Relaxed crystal structures

V3C2 (R-3m), relaxed in r2SCAN:
{"group": "R-3m", "cell": {"a": 2.923, "c": 20.373}, "sites": [["V", "3a", 0, 0, 0], ["V", "6c", 0, 0, 0.2211], ["C", "6c", 0, 0, 0.3939]]}

ZrNb2C3 (P-3m1), relaxed in revTPSS:
{"group": "P-3m1", "cell": {"a": 3.211, "c": 7.856}, "sites": [["Zr", "1a", 0, 0, 0], ["Nb", "2d", "1/3", "2/3", 0.66], ["C", "2d", "1/3", "2/3", 0.176], ["C", "1b", 0, 0, 0.5]]}

ZrNb2C3 (Immm), relaxed in revTPSS:
{"group": "Immm", "cell": {"a": 3.207, "b": 4.541, "c": 9.626}, "sites": [["Zr", "2a", 0, 0, 0], ["Nb", "4i", 0, 0, 0.3346], ["C", "2d", 0.5, 0, 0.5], ["C", "4j", 0.5, 0, 0.1712]]}
